Relaxed structures from a DFT study of interstitial Cl in In4AsP3 (P-43m)

They can include metastable forms and reference structures, such as a clean host or a free molecule. Learned potentials proposed many of the starting structures, and made any amorphous part.

A periodic cell (As6ClIn24P18, charge -1), relaxed in r2SCAN+rVV10:
49
Lattice="-5.9341 -5.9341 5.9341 -5.9341 5.9341 5.9341 -5.9341 0 -11.8683" pbc="T T T"
In -7.446 -1.507 -10.341
In -7.489 1.504 -7.475
P -8.905 -2.958 -6.056
As -5.894 0.047 -5.987
P -8.916 2.965 -5.968
As -11.851 -0.019 -5.92
In -10.398 -4.461 -4.471
In -7.389 -1.454 -4.468
In -10.362 1.554 -4.433
P -11.992 -2.959 -2.988
Cl -8.897 -2.961 -2.972
P -8.901 0.126 -2.969
P -11.882 2.965 -2.969
P -2.95 -0.009 -2.95
In -10.413 -1.458 -1.471
In -4.372 -1.519 -1.482
In -13.391 1.5 -1.548
In -7.434 1.55 -1.509
In -10.352 4.378 -1.503
As -11.903 0.046 0.046
As -5.948 -0.021 -0.019
P -8.882 2.964 0.024
P -8.894 -2.961 0.112
In -10.34 -4.433 1.542
In -13.381 -1.557 1.496
In -7.44 -1.505 1.548
In -10.309 1.507 1.535
In -4.449 1.501 1.461
In -7.441 4.414 1.534
P -2.998 0.007 2.926
P -11.852 -2.969 2.963
P -5.934 -2.97 2.964
P -14.834 -0.124 2.963
P -8.87 0.008 3.003
P -5.932 2.94 2.964
P -11.741 2.977 2.981
In -7.436 -4.425 4.413
In -10.356 -1.506 4.402
In -4.429 -1.505 4.38
In -4.426 4.417 4.395
In -13.334 1.469 4.46
In -7.415 1.5 4.466
P -8.919 -2.979 5.893
As -5.963 5.89 5.895
As -11.838 -0.045 5.97
P -8.882 2.953 5.969
In -7.494 -1.517 7.411
In -10.364 1.509 7.451
P -8.916 -0.009 8.877

A periodic cell (As6ClIn24P18, charge +1), relaxed in r2SCAN+rVV10:
49
Lattice="-5.9341 -5.9341 5.9341 -5.9341 5.9341 5.9341 -5.9341 0 -11.8683" pbc="T T T"
In -7.471 1.504 -7.448
P -8.901 -2.964 -5.91
As -5.965 -0.015 -5.942
P -8.92 2.973 -5.938
In -10.362 -4.498 -4.483
In -10.472 1.58 -4.473
In -7.664 -1.269 -4.44
In -4.526 1.468 -4.37
P -11.913 -3.072 -3.074
P -14.819 -0.012 -2.97
P -2.962 0.006 -2.992
P -11.944 3.003 -2.99
P -5.977 2.978 -2.97
P -9.078 0.136 -2.928
P -6.433 -2.512 -2.515
In -10.382 -1.667 -1.669
In -4.33 -1.471 -1.47
In -13.376 1.526 -1.51
In -7.443 1.532 -1.543
In -10.42 4.402 -1.54
In -7.674 -4.436 -1.251
As -11.897 -0.195 -0.197
As -5.971 -0.017 -0.022
P -8.873 3.008 -0.04
P -9.066 -2.915 0.143
In -9.877 0.977 0.999
In -7.361 -1.595 1.534
In -13.403 -1.498 1.516
In -1.556 -1.465 1.493
In -4.45 1.498 1.478
In -7.416 4.435 1.508
Cl -12.056 1.88 1.974
P -5.933 2.963 2.937
P -5.886 -3.03 2.977
P -8.812 -0.08 2.986
P -14.855 0.005 3.005
P -3.012 0.007 2.961
In -7.449 -4.425 4.428
In -10.39 -1.523 4.394
In -4.425 -1.529 4.425
In -7.417 1.528 4.408
In -4.42 4.41 4.391
P -8.932 -2.969 5.907
As -11.867 0.009 5.908
As -5.953 -0.019 5.907
P -8.894 2.939 5.932
As -5.949 5.891 5.886
In -7.46 -1.515 7.417
In -10.339 1.465 7.435

A periodic cell (As6ClIn24P18, charge -3), relaxed in r2SCAN+rVV10:
49
Lattice="-5.9341 -5.9341 5.9341 -5.9341 5.9341 5.9341 -5.9341 0 -11.8683" pbc="T T T"
In -7.512 1.499 -7.535
P -8.715 -2.645 -6.104
As -5.827 0.12 -6.037
P -8.902 2.932 -5.99
As -11.912 0.009 -5.884
As -11.918 -5.805 -5.779
In -7.332 -1.313 -4.497
In -10.344 1.565 -4.452
In -9.586 -3.821 -3.829
P -12.01 -2.997 -3.076
P -2.995 -0.055 -2.985
P -8.871 0.075 -3.009
P -5.898 2.908 -2.977
P -11.879 3 -3.03
In -10.215 -1.705 -1.717
In -4.475 -1.548 -1.536
In -13.296 1.515 -1.498
In -7.473 1.541 -1.501
In -10.351 4.331 -1.481
In -7.41 -4.436 -1.419
As -11.658 -0.11 -0.119
As -5.957 -0.004 -0.009
P -8.826 -2.946 0.072
P -8.922 2.908 0.083
Cl -14.905 0.253 0.227
In -13.296 -1.537 1.449
In -1.577 -1.468 1.436
In -10.286 -4.412 1.505
In -10.376 1.427 1.528
In -4.451 1.541 1.478
In -7.447 4.4 1.513
In -7.411 -1.493 1.579
P -3.069 -0.007 2.916
P -11.906 2.953 2.923
P -5.982 -3.006 3.033
P -8.908 -0.016 3.023
P -5.964 2.95 2.983
P -14.641 -0.223 3.227
In -10.42 -1.513 4.421
In -4.495 -1.459 4.425
In -7.503 -4.542 4.48
In -7.46 1.505 4.465
In -4.554 4.515 4.507
P -8.968 -2.967 5.87
P -8.969 2.946 5.931
As -11.829 -0.008 6.007
In -7.564 -1.514 7.425
In -10.358 1.511 7.508
P -8.921 0.012 8.896

A periodic cell (As6ClIn24P18, atomic moments summing to 0.5 μB), relaxed in r2SCAN+rVV10:
49
Lattice="-5.9341 -5.9341 5.9341 -5.9341 5.9341 5.9341 -5.9341 0 -11.8683" pbc="T T T"
In -7.484 1.511 -7.436
P -8.911 -2.951 -5.909
As -5.974 0.001 -5.935
P -8.955 2.954 -5.925
In -10.373 -4.486 -4.492
In -7.64 -1.293 -4.424
In -4.511 1.49 -4.386
In -10.478 1.553 -4.439
P -11.922 -3.075 -3.068
P -2.969 0.023 -2.98
P -11.933 3.011 -2.962
P -9.047 0.127 -2.917
P -6.371 -2.57 -2.574
In -10.405 -1.64 -1.651
In -4.341 -1.461 -1.462
In -13.406 1.528 -1.515
In -7.445 1.578 -1.516
In -10.395 4.436 -1.519
In -7.645 -4.43 -1.307
As -11.987 -0.202 -0.206
As -5.979 -0.015 -0.011
P -8.886 3.057 -0.027
P -9.036 -2.917 0.114
In -9.685 0.756 0.776
In -13.425 -1.511 1.511
In -1.55 -1.472 1.516
In -4.468 1.484 1.498
In -7.434 4.455 1.504
In -7.396 -1.561 1.574
Cl -11.889 1.869 1.883
P -5.951 2.968 2.945
P -5.895 -3.025 2.984
P -11.896 -2.938 2.961
P -8.841 -0.062 3.04
P -14.863 0.017 2.979
P -3.016 0.002 2.979
In -7.46 -4.415 4.438
In -10.383 -1.508 4.414
In -4.44 -1.526 4.438
In -7.43 1.522 4.425
In -4.432 4.408 4.396
P -8.951 -2.983 5.93
As -11.876 0.021 5.91
As -5.967 -0.024 5.933
P -8.894 2.955 5.947
As -5.962 5.892 5.891
In -7.481 -1.528 7.428
In -10.357 1.478 7.427
P -8.912 -0.007 8.889

A periodic cell (As6ClIn24P18, charge +1), relaxed in r2SCAN+rVV10:
49
Lattice="-5.9341 -5.9341 5.9341 -5.9341 5.9341 5.9341 -5.9341 0 -11.8683" pbc="T T T"
In -7.503 1.473 -7.469
In -10.345 -1.429 -7.376
P -9.078 2.925 -6.094
As -11.856 -5.882 -5.93
P -8.896 -2.957 -5.94
As -5.963 0.021 -5.935
In -10.332 -4.403 -4.412
In -7.457 -1.506 -4.435
In -10.426 1.539 -4.424
In -13.297 -1.512 -4.341
P -6.409 2.532 -3.427
P -5.928 -2.917 -2.966
P -9.082 -0.132 -3.03
P -14.782 0.048 -2.96
P -2.928 0.013 -2.973
P -11.883 3.014 -2.965
P -11.876 -3.03 -2.923
In -7.39 -4.413 -1.532
In -10.438 -1.575 -1.456
In -4.417 -1.466 -1.515
In -7.682 1.29 -1.533
In -13.337 1.535 -1.485
In -10.381 4.463 -1.522
P -8.852 -2.942 -0.005
As -11.873 -0.006 0.039
As -5.936 0.058 -0.048
P -8.922 2.967 -0.044
In -13.609 -1.508 1.261
In -10.254 -4.46 1.448
In -7.438 4.45 1.43
In -7.381 -1.479 1.49
In -1.497 -1.464 1.489
In -10.381 1.556 1.525
In -4.448 1.556 1.496
P -3.009 0.001 2.923
P -8.786 0.126 2.919
P -5.922 3.057 2.895
P -5.921 -2.855 3.04
P -14.81 -0.002 2.958
Cl -11.991 -1.898 3.981
In -7.402 -4.392 4.405
In -7.353 1.634 4.4
In -9.808 -0.953 4.92
As -5.981 0.039 5.945
P -8.874 3.024 5.913
P -8.808 -2.963 6.001
As -11.813 0.235 6.124
In -10.266 1.704 7.59
In -10.413 -1.403 10.28

A periodic cell (As6ClIn24P18, charge +1), relaxed in r2SCAN+rVV10:
49
Lattice="-5.9341 -5.9341 5.9341 -5.9341 5.9341 5.9341 -5.9341 0 -11.8683" pbc="T T T"
P -8.864 -0.019 -8.866
In -10.277 4.326 -7.472
In -10.336 -1.511 -7.398
In -7.364 1.432 -7.383
P -8.89 2.866 -5.96
P -8.87 -2.948 -5.909
As -5.869 -0.038 -5.863
As -11.666 5.76 -5.833
In -10.292 -4.407 -4.402
In -7.434 -1.497 -4.379
In -10.387 1.487 -4.423
In -13.361 4.398 -4.393
In -13.148 -1.534 -4.157
P -14.809 -0.033 -2.96
P -6.013 2.938 -3.042
P -5.935 -2.95 -2.928
P -8.9 0.018 -2.949
P -2.933 0.006 -2.919
P -11.864 2.945 -2.943
P -11.695 -3.034 -2.782
In -10.364 4.475 -1.563
In -7.482 -4.366 -1.462
In -4.415 -1.5 -1.488
In -13.386 1.508 -1.49
In -7.454 1.512 -1.482
In -10.288 -1.446 -1.406
P -8.889 3.048 -0.075
As -11.897 0.009 0.019
As -5.945 -0.015 0.014
P -8.875 -2.926 0.074
In -13.456 -1.54 1.435
In -10.417 1.677 1.37
In -10.305 -4.411 1.539
In -7.468 4.403 1.524
In -7.416 -1.515 1.585
In -4.501 1.44 1.588
P -8.933 0.19 2.788
P -5.891 -3.005 3.017
P -14.782 0.014 2.97
P -5.959 2.956 2.987
In -10.887 -0.995 3.925
In -7.167 -4.7 4.454
In -7.481 1.494 4.452
Cl -8.74 -1.987 4.876
P -8.887 2.985 5.946
As -5.966 -0.038 5.957
As -11.923 0.069 6.007
P -8.387 -3.437 6.4
In -10.299 1.521 7.451

A periodic cell (As6ClIn24P18, atomic moments summing to 0.5 μB), relaxed in r2SCAN+rVV10:
49
Lattice="-5.9341 -5.9341 5.9341 -5.9341 5.9341 5.9341 -5.9341 0 -11.8683" pbc="T T T"
In -7.484 1.465 -7.469
In -10.366 -1.436 -7.367
P -9.043 2.923 -6.081
As -11.839 -5.911 -5.946
P -8.902 -2.959 -5.938
As -5.947 0.013 -5.934
In -10.34 -4.416 -4.422
In -13.327 -1.548 -4.379
In -7.457 -1.504 -4.435
In -10.424 1.528 -4.442
P -6.346 2.577 -3.368
P -5.938 -2.932 -2.98
P -9.058 -0.106 -3.022
P -14.797 0.043 -2.983
P -2.944 -0.005 -2.961
P -11.886 3.007 -2.977
P -11.87 -3.028 -2.932
In -7.434 -4.399 -1.543
In -10.448 -1.551 -1.468
In -4.435 -1.476 -1.512
In -7.645 1.325 -1.525
In -13.365 1.535 -1.509
In -10.381 4.458 -1.536
P -8.928 2.975 -0.055
P -8.88 -2.925 -0.017
As -11.901 0.005 0.019
As -5.944 0.037 -0.035
In -13.568 -1.527 1.302
In -7.458 4.453 1.436
In -10.246 -4.458 1.454
In -7.413 -1.471 1.5
In -1.508 -1.471 1.472
In -10.383 1.549 1.494
In -4.429 1.52 1.492
P -14.817 -0.008 2.943
P -3.003 -0.022 2.943
P -8.828 0.119 2.875
P -5.911 3.049 2.876
P -5.944 -2.86 3.045
Cl -11.833 -1.859 4.033
In -7.382 1.617 4.347
In -7.415 -4.417 4.419
In -9.626 -0.735 5.149
As -5.999 0.043 5.937
P -8.886 3.014 5.904
P -8.833 -3.02 5.985
As -11.919 0.246 6.111
In -10.319 1.683 7.559
In -10.389 -1.43 10.27

A periodic cell (As12ClIn48P36, charge -1), relaxed in r2SCAN+rVV10:
97
Lattice="5.9341 11.8683 5.9341 5.9341 5.9341 -11.8683 -5.9341 11.8683 -5.9341" pbc="T T T"
In 1.505 16.254 -13.377
As 0.006 11.879 -11.873
P 2.976 14.823 -11.858
As 0.014 17.823 -11.889
P 2.963 20.778 -11.739
In 4.385 10.37 -10.363
In 1.511 13.385 -10.363
In -1.489 16.328 -10.377
In 4.416 16.3 -10.356
In 1.501 19.314 -10.316
In 4.424 22.246 -10.319
P 0.018 8.919 -8.905
P 5.808 8.905 -8.898
P 2.949 11.886 -8.898
P 0.015 14.853 -8.928
P 5.925 14.856 -8.9
P 2.973 17.797 -8.889
P 5.951 20.78 -8.891
P 2.957 23.759 -8.876
P 5.913 26.685 -8.901
In -1.498 13.386 -7.496
In 4.425 13.391 -7.459
In 4.438 19.313 -7.452
In 4.374 7.452 -7.435
In 1.494 10.394 -7.424
In 7.4 10.409 -7.401
In 1.516 16.293 -7.449
In 7.438 16.3 -7.436
In 1.499 22.239 -7.441
In 7.446 22.245 -7.448
In 4.41 25.256 -7.424
P -2.96 14.84 -6.062
P 2.984 14.843 -5.952
As 0.04 17.847 -5.973
P 2.981 20.778 -5.952
P 8.89 20.774 -5.953
P 2.963 2.984 -5.917
As -0.004 5.945 -5.928
P 2.942 8.919 -5.92
As -0.019 11.89 -5.92
As 5.895 11.913 -5.895
P 8.891 14.853 -5.91
As 5.939 17.813 -5.932
In -4.464 13.346 -4.467
In -1.464 16.344 -4.466
In 1.507 7.451 -4.424
In -1.508 10.32 -4.431
In 4.42 10.359 -4.418
In 1.553 13.381 -4.432
In 7.434 13.394 -4.408
In 4.428 16.304 -4.437
In 10.347 16.3 -4.408
In 1.528 19.328 -4.435
In 7.448 19.317 -4.43
In 4.441 22.228 -4.447
P -2.966 5.954 -2.967
P 2.973 5.952 -2.986
P 0.011 8.889 -2.959
P -2.966 11.748 -2.967
P 2.979 11.863 -2.961
Cl -2.966 14.842 -2.968
P 0.13 14.845 -2.969
P 5.916 14.844 -2.954
P 2.993 17.826 -2.977
P 8.874 17.791 -2.954
P 0.025 20.787 -2.978
P 2.981 23.725 -2.994
P 5.917 8.91 -2.95
In 1.508 4.436 -1.55
In -1.49 7.436 -1.492
In 4.41 7.457 -1.509
In 1.513 10.366 -1.519
In -1.469 13.349 -1.468
In 4.418 13.379 -1.497
In 1.552 16.313 -1.509
In 7.422 16.293 -1.495
In 4.446 19.322 -1.524
In -1.503 19.368 -1.504
In 1.528 22.234 -1.522
As 0.015 5.924 0.014
P 2.968 8.922 -0.01
As 0.036 11.841 0.036
As 5.936 11.879 0.006
P 2.979 14.846 0.018
As -0.013 17.798 -0.014
P 2.968 20.751 -0.021
In 1.506 7.49 1.505
In 4.433 10.366 1.503
In 1.518 13.386 1.517
In 7.44 13.383 1.514
In 4.423 16.311 1.512
In 1.49 19.307 1.489
P 2.971 6.066 2.971
P 2.968 11.863 2.967
P 5.917 14.84 2.956
In 4.418 13.38 4.416
As 5.9 11.831 5.9

A periodic cell (As12ClIn48P36, charge +1), relaxed in r2SCAN+rVV10:
97
Lattice="5.9341 11.8683 5.9341 5.9341 5.9341 -11.8683 -5.9341 11.8683 -5.9341" pbc="T T T"
In 1.418 19.281 -16.323
P 2.777 17.639 -14.902
P -0.091 14.858 -14.764
In 4.196 19.046 -13.4
In 4.436 13.396 -13.342
In 1.393 16.257 -13.292
P 2.969 8.911 -11.877
P 2.953 14.843 -11.854
P 2.992 20.745 -11.903
As 5.935 11.879 -11.848
As -0.033 17.841 -11.823
As 5.987 23.931 -11.677
In 4.418 10.367 -10.363
In 1.498 13.373 -10.358
In -1.528 16.293 -10.354
In 4.435 16.297 -10.365
In 1.516 19.331 -10.353
In 7.405 19.334 -10.367
In 4.463 22.214 -10.386
In 7.499 25.407 -10.195
P 5.918 8.897 -8.902
P 0.056 8.955 -8.934
P 2.978 11.891 -8.901
P -0.009 14.834 -8.905
P 5.945 14.84 -8.91
P 2.968 17.797 -8.911
P 5.934 20.777 -8.889
P 2.956 23.692 -8.932
In 7.445 10.347 -7.46
In -1.525 13.358 -7.487
In 4.449 13.385 -7.45
In 1.5 16.293 -7.46
In 7.451 16.293 -7.454
In 4.423 19.298 -7.452
In 10.321 19.299 -7.458
In 4.409 7.446 -7.441
In 1.529 10.394 -7.444
In 1.504 22.212 -7.45
In 7.442 22.249 -7.44
In 4.373 25.195 -7.439
P -3.134 14.749 -6.085
P 8.899 14.803 -5.961
As 11.812 17.769 -5.967
As 0.007 5.945 -5.928
P -2.951 8.907 -5.941
P 2.956 8.915 -5.933
As -0.017 11.877 -5.94
As 5.938 11.852 -5.95
P 2.993 14.864 -5.941
As -0.003 17.77 -5.924
As 5.952 17.808 -5.95
P 2.956 20.739 -5.941
As 5.925 23.735 -5.936
In -1.729 16.271 -4.684
In 1.621 13.312 -4.492
In 4.417 22.216 -4.454
In 1.512 7.456 -4.422
In -1.503 10.352 -4.429
In 4.441 10.351 -4.433
In 7.447 13.355 -4.448
In 4.481 16.29 -4.433
In 10.323 16.281 -4.439
In 1.477 19.316 -4.418
In 7.456 19.313 -4.441
P -0.469 14.367 -3.429
P 2.951 5.933 -2.961
P 0 8.906 -2.958
P 5.928 8.893 -2.96
P 5.97 14.833 -2.975
P -2.939 17.767 -2.989
P 8.894 17.804 -2.969
P 3.089 17.902 -3.001
P -0.007 20.781 -2.975
P 2.959 23.706 -2.988
P -2.942 5.951 -2.941
P 2.996 11.857 -2.945
Cl -0.122 15.855 -1.947
In 1.424 4.456 -1.567
In 4.431 7.429 -1.507
In 1.51 10.351 -1.503
In 4.476 13.381 -1.527
In 7.446 16.306 -1.499
In -1.47 19.294 -1.525
In 4.533 19.408 -1.514
In 1.504 22.228 -1.507
In 2.05 16.815 -1.019
P 2.97 8.886 -0.002
As -0.007 11.878 -0.028
As 5.944 11.856 -0.006
P 8.891 14.828 0.002
P 3.062 14.813 0.065
In 1.523 7.439 1.523
In 4.418 10.364 1.488
In 7.443 13.365 1.5
In 4.491 16.307 1.571
P 2.943 11.869 2.927
P 5.924 14.793 2.967

A periodic cell (As12ClIn48P36, atomic moments summing to 0.5 μB), relaxed in r2SCAN+rVV10:
97
Lattice="5.9341 11.8683 5.9341 5.9341 5.9341 -11.8683 -5.9341 11.8683 -5.9341" pbc="T T T"
In 1.427 19.266 -16.329
P 2.808 17.659 -14.895
P -0.079 14.868 -14.767
In 4.427 13.382 -13.356
In 4.227 19.085 -13.399
In 1.409 16.27 -13.299
As 5.936 11.875 -11.859
P 2.949 14.834 -11.861
P 2.982 20.744 -11.899
As -0.036 17.838 -11.825
As 5.893 23.936 -11.675
In 4.418 10.358 -10.379
In 1.493 13.361 -10.371
In -1.534 16.287 -10.359
In 4.426 16.289 -10.369
In 1.515 19.325 -10.354
In 7.417 19.312 -10.38
In 4.43 22.224 -10.374
In 7.477 25.38 -10.229
P 5.917 8.891 -8.916
P 0.057 8.955 -8.941
P 2.979 11.882 -8.915
P -0.013 14.823 -8.914
P 5.943 14.833 -8.919
P 2.967 17.794 -8.909
P 5.93 20.769 -8.909
P 2.931 23.702 -8.916
In 4.408 7.438 -7.451
In 7.445 10.338 -7.465
In 1.527 10.388 -7.451
In -1.523 13.347 -7.483
In 4.45 13.372 -7.46
In 1.498 16.283 -7.461
In 7.44 16.295 -7.455
In 4.426 19.304 -7.453
In 10.329 19.288 -7.469
In 7.439 22.242 -7.458
In 1.494 22.216 -7.441
In 4.374 25.206 -7.448
P -3.107 14.754 -6.06
As 5.942 11.85 -5.954
P 8.876 14.819 -5.961
P 2.999 14.852 -5.958
As 5.95 17.81 -5.959
As 11.812 17.758 -5.972
P 2.952 20.749 -5.958
P 8.903 20.772 -5.962
As 5.918 23.732 -5.953
P 2.962 8.91 -5.944
As -0.01 11.871 -5.946
As -0.009 17.77 -5.938
In -1.694 16.265 -4.645
In 1.617 13.318 -4.491
In 7.452 19.315 -4.453
In 4.419 22.208 -4.464
In 1.507 7.441 -4.445
In -1.511 10.346 -4.446
In 4.44 10.346 -4.441
In 7.438 13.362 -4.443
In 4.464 16.302 -4.441
In 10.32 16.274 -4.439
In 1.489 19.305 -4.438
P -0.414 14.421 -3.372
P -2.945 5.943 -2.954
P 2.947 5.932 -2.972
P -0.007 8.894 -2.976
P 5.925 8.889 -2.964
P 2.996 11.849 -2.957
P 5.949 14.831 -2.978
P -2.947 17.765 -2.991
P 8.887 17.802 -2.98
P 3.059 17.886 -3.047
P -0.01 20.762 -2.982
P 2.963 23.699 -2.995
Cl 0.038 15.891 -1.906
In 1.44 4.441 -1.558
In 4.504 19.376 -1.558
In 4.422 7.422 -1.513
In 1.501 10.346 -1.519
In 4.458 13.373 -1.511
In 7.439 16.302 -1.505
In -1.501 19.301 -1.519
In 1.502 22.214 -1.516
In 2.232 17.038 -0.795
P 2.968 8.892 -0.011
As -0.016 11.863 -0.031
As 5.939 11.851 -0.002
P 3.031 14.771 0.049
P 8.884 14.823 -0.002
As 5.929 17.808 -0.008
P 2.982 20.768 -0.022
In 1.525 7.433 1.511
In 4.419 10.36 1.495
In 7.44 13.357 1.502
In 4.463 16.273 1.536
P 2.94 11.855 2.937
P 5.931 14.799 2.966

A periodic cell (As6ClIn24P18, charge -1), relaxed in r2SCAN+rVV10:
49
Lattice="-5.9341 -5.9341 5.9341 -5.9341 5.9341 5.9341 -5.9341 0 -11.8683" pbc="T T T"
In -10.353 -1.45 -7.427
In -7.434 1.483 -7.44
P -8.882 -2.826 -5.918
As -11.868 0.015 -5.914
As -5.9 0.021 -5.93
P -8.887 2.866 -5.921
In -10.384 -4.375 -4.387
In -7.413 -1.443 -4.414
In -10.339 1.482 -4.403
P -2.972 0.007 -2.991
P -11.824 3.019 -2.992
P -11.883 -2.915 -2.916
P -8.866 0.016 -2.929
P -5.894 2.949 -2.925
In -7.421 -4.405 -1.456
In -10.299 -1.499 -1.474
In -4.429 -1.494 -1.529
In -7.421 1.514 -1.471
In -13.32 1.558 -1.518
In -10.33 4.434 -1.465
P -8.855 -2.943 0.047
Cl -14.824 0.025 0.008
As -11.722 0.026 0.027
As -5.915 -0.006 0.014
As -0.119 0.027 0.002
P -8.867 2.977 0.029
In -10.341 -4.405 1.501
In -13.329 -1.511 1.541
In -1.541 -1.497 1.503
In -10.289 1.518 1.548
In -4.416 1.521 1.5
In -7.423 4.447 1.51
In -7.405 -1.491 1.557
P -5.91 -2.963 2.994
P -8.866 0.006 3.017
P -2.973 0.015 2.956
P -11.861 2.971 2.966
P -5.948 2.952 2.95
P -14.812 0.025 3.092
In -7.482 -4.415 4.412
In -10.353 -1.489 4.447
In -4.447 4.425 4.418
In -7.427 1.527 4.461
P -8.906 -2.954 5.929
As -11.852 0.014 5.946
P -8.916 2.99 5.915
In -7.444 -1.499 7.425
In -10.351 1.529 7.416
P -8.896 0.023 8.801

A periodic cell (As6ClIn24P18, charge +1), relaxed in r2SCAN+rVV10:
49
Lattice="-5.9341 -5.9341 5.9341 -5.9341 5.9341 5.9341 -5.9341 0 -11.8683" pbc="T T T"
P -8.658 0.076 -8.763
In -7.223 1.582 -7.321
P -8.9 -2.972 -6.016
As -11.749 0.053 -5.98
P -8.822 3.005 -5.95
As -11.822 -5.901 -5.94
As -5.869 -0.079 -5.897
In -10.307 -4.412 -4.458
In -7.451 -1.56 -4.491
In -13.25 -1.408 -4.468
In -4.427 1.42 -4.4
In -10.272 1.544 -4.447
P -11.806 -2.947 -3.026
P -14.783 0.024 -3.013
P -8.812 0.009 -2.996
P -2.906 -0.001 -2.959
P -11.831 2.98 -3.026
In -4.37 -1.728 -1.807
In -10.302 -1.517 -1.584
In -13.329 1.537 -1.561
In -7.42 1.698 -1.602
In -10.333 4.436 -1.57
In -16.226 -1.429 -1.486
As -6.412 -0.487 -0.604
P -9 -3.115 -0.078
As -11.825 -0.027 -0.122
P -8.864 3.017 -0.021
Cl -4.772 -0.21 0.952
In -10.29 1.417 1.358
In -7.615 -1.688 1.459
In -13.308 -1.456 1.461
In -1.475 -1.47 1.461
In -7.379 4.48 1.461
In -3.937 1.971 1.883
P -11.876 2.794 2.769
P -11.771 -2.9 2.911
P -5.904 -2.93 2.899
P -14.804 -0.009 2.917
P -8.814 0.024 2.899
P -5.894 3.056 2.985
In -7.357 -4.412 4.409
In -4.372 -1.453 4.35
In -10.298 -1.429 4.388
In -13.353 1.474 4.379
In -7.361 1.511 4.407
P -8.77 -2.853 5.866
As -11.813 0.036 5.898
P -8.866 2.979 5.863
In -10.308 1.536 7.404

A periodic cell (As6ClIn24P18, charge +1), relaxed in r2SCAN+rVV10:
49
Lattice="-5.9341 -5.9341 5.9341 -5.9341 5.9341 5.9341 -5.9341 0 -11.8683" pbc="T T T"
In -7.429 -1.49 -10.36
In -7.783 1.47 -7.154
P -8.858 -2.896 -6.011
As -5.979 -0.005 -5.949
P -9.109 3.045 -5.782
In -4.399 1.432 -4.455
In -7.405 -1.526 -4.394
In -10.466 1.458 -4.364
Cl -11.371 -4.319 -3.073
P -8.913 -0.011 -2.987
P -2.939 -0.04 -2.989
P -5.861 2.858 -2.959
P -11.896 2.981 -2.966
P -12.359 -2.56 -2.474
In -7.446 -4.434 -1.55
In -13.371 1.526 -1.563
In -4.414 -1.504 -1.513
In -7.466 1.501 -1.516
In -10.381 4.44 -1.546
In -10.332 -1.373 -1.397
P -8.933 -3.003 -0.042
As -5.966 -0.036 -0.039
P -8.93 2.972 -0.035
As -11.913 0.069 0.056
In -15.748 0.994 0.938
In -13.235 -1.665 1.498
In -7.481 -1.52 1.464
In -4.444 1.444 1.45
In -10.352 1.54 1.527
In -7.437 4.398 1.467
P -5.967 -2.967 2.909
P -14.673 -0.159 2.926
P -8.916 -0.015 2.945
P -5.969 2.87 2.879
P -2.984 0.005 2.962
P -11.855 2.968 2.985
In -4.496 4.333 4.287
In -7.449 -4.408 4.372
In -10.37 -1.516 4.403
In -4.483 -1.521 4.357
In -7.467 1.489 4.418
As -5.962 5.848 5.785
P -8.923 -3.004 5.905
As -11.882 -0.013 5.901
As -5.955 -0.032 5.915
P -8.892 2.978 5.931
In -7.561 -1.456 7.374
In -10.39 1.522 7.394
P -8.969 0.028 8.895

A periodic cell (As6ClIn24P18, charge +1), relaxed in HSE06:
49
Lattice="-5.9341 -5.9341 5.9341 -5.9341 5.9341 5.9341 -5.9341 0 -11.8683" pbc="T T T"
In -7.5 1.481 -7.469
In -10.346 -1.428 -7.381
P -9.071 2.928 -6.084
As -11.858 -5.883 -5.934
P -8.899 -2.953 -5.939
As -5.966 0.017 -5.941
In -10.332 -4.409 -4.417
In -7.456 -1.506 -4.436
In -10.428 1.535 -4.426
In -13.295 -1.5 -4.335
P -6.419 2.53 -3.43
P -5.928 -2.917 -2.969
P -9.075 -0.127 -3.029
P -2.934 0.016 -2.973
P -14.789 0.055 -2.961
P -11.885 3.01 -2.965
P -11.871 -3.028 -2.928
In -7.39 -4.41 -1.529
In -10.432 -1.574 -1.46
In -4.416 -1.469 -1.516
In -7.68 1.29 -1.523
In -13.341 1.536 -1.482
In -10.379 4.458 -1.524
P -8.856 -2.944 -0.002
As -11.867 -0.002 0.035
As -5.936 0.05 -0.044
P -8.921 2.971 -0.041
In -13.606 -1.496 1.263
In -10.264 -4.469 1.438
In -7.438 4.452 1.439
In -7.386 -1.478 1.496
In -1.496 -1.459 1.491
In -10.38 1.556 1.524
In -4.449 1.555 1.493
P -3.005 0.008 2.925
P -8.784 0.13 2.925
P -5.92 3.055 2.9
P -5.922 -2.858 3.038
P -14.811 -0.001 2.962
Cl -11.979 -1.913 3.971
In -7.406 -4.391 4.407
In -7.355 1.638 4.406
In -9.811 -0.964 4.915
As -5.981 0.039 5.943
P -8.874 3.027 5.918
P -8.8 -2.959 6.011
As -11.817 0.22 6.111
In -10.279 1.696 7.577
In -10.408 -1.407 10.283

A periodic cell (As6ClIn24P18, net moment 1 μB), relaxed in HSE06:
49
Lattice="-5.9341 -5.9341 5.9341 -5.9341 5.9341 5.9341 -5.9341 0 -11.8683" pbc="T T T"
In -7.482 1.474 -7.471
In -10.366 -1.438 -7.374
P -9.042 2.925 -6.074
As -11.843 -5.914 -5.948
P -8.906 -2.957 -5.939
As -5.954 0.007 -5.942
In -10.342 -4.421 -4.426
In -13.327 -1.535 -4.376
In -7.457 -1.509 -4.436
In -10.422 1.522 -4.441
P -6.36 2.578 -3.372
P -5.935 -2.928 -2.977
P -9.053 -0.108 -3.02
P -2.95 0.003 -2.962
P -14.799 0.051 -2.985
P -11.892 3.001 -2.983
P -11.866 -3.025 -2.939
In -7.431 -4.398 -1.537
In -10.443 -1.555 -1.47
In -4.429 -1.477 -1.509
In -7.65 1.324 -1.517
In -13.366 1.535 -1.505
In -10.384 4.45 -1.54
P -8.926 2.982 -0.051
P -8.881 -2.927 -0.012
As -11.893 0.008 0.017
As -5.945 0.034 -0.037
In -13.572 -1.512 1.298
In -10.261 -4.466 1.443
In -7.455 4.455 1.446
In -7.414 -1.469 1.504
In -1.512 -1.465 1.475
In -4.432 1.522 1.49
In -10.379 1.552 1.497
P -14.82 -0.007 2.949
P -3.003 -0.012 2.947
P -8.821 0.127 2.878
P -5.908 3.048 2.886
P -5.944 -2.865 3.042
Cl -11.818 -1.878 4.012
In -7.419 -4.413 4.424
In -7.38 1.615 4.357
In -9.622 -0.737 5.145
As -5.995 0.041 5.936
P -8.883 3.01 5.909
P -8.828 -3.014 5.997
As -11.916 0.231 6.101
In -10.325 1.673 7.548
In -10.384 -1.428 10.271
